Relaxed structures: Fm-3m TbTe(100) on P63/mmc Ru(0001)

5 cells of TbTe(100) on 15 of Ru(0001), with [031] along [7-5-20]; the film is strained by +2.1% and −1.8% in the plane and +0.2% along its normal. The learned potential PET-MAD placed the film on the substrate, for up to three pairs of terminations. DFT then relaxed up to 6 Å on each side of the interface, with the rest of the substrate held and the rest of the film rigid, and the same atoms of each slab alone.

The strained slab of Fm-3m TbTe(100) alone (20 Tb and 20 Te atoms), relaxed in r2SCAN+rVV10:
40
Lattice="-2.6992 9.3502 0 -9.4471 -2.3375 0 0 0 23.04" pbc="T T F"
Te -7.467 -0.449 6.505
Te -4.229 2.357 6.507
Te -10.437 2.825 6.505
Te -7.197 5.629 6.506
Te -3.959 8.434 6.506
Tb -4.364 -0.682 7.2
Tb -1.123 2.123 7.2
Tb -7.334 2.59 7.2
Tb -4.093 5.395 7.2
Tb -10.302 5.863 7.2
Tb -7.466 -0.449 9.607
Tb -4.226 2.356 9.609
Tb -10.434 2.823 9.607
Tb -7.197 5.629 9.608
Tb -3.956 8.434 9.608
Te -4.362 -0.683 10.203
Te -1.123 2.122 10.204
Te -7.33 2.59 10.203
Te -4.092 5.395 10.203
Te -10.3 5.862 10.203
Te -7.465 -0.451 12.922
Te -4.226 2.354 12.922
Te -10.434 2.822 12.922
Te -7.195 5.627 12.922
Te -3.956 8.432 12.922
Tb -4.359 -0.687 13.379
Tb -1.12 2.118 13.379
Tb -7.328 2.586 13.379
Tb -4.089 5.391 13.379
Tb -10.297 5.859 13.379
Tb -7.471 -0.439 15.857
Tb -4.232 2.366 15.857
Tb -10.44 2.834 15.857
Tb -7.201 5.639 15.857
Tb -3.962 8.444 15.857
Te -4.367 -0.673 16.484
Te -1.128 2.132 16.484
Te -7.336 2.6 16.484
Te -4.097 5.405 16.484
Te -10.305 5.873 16.484
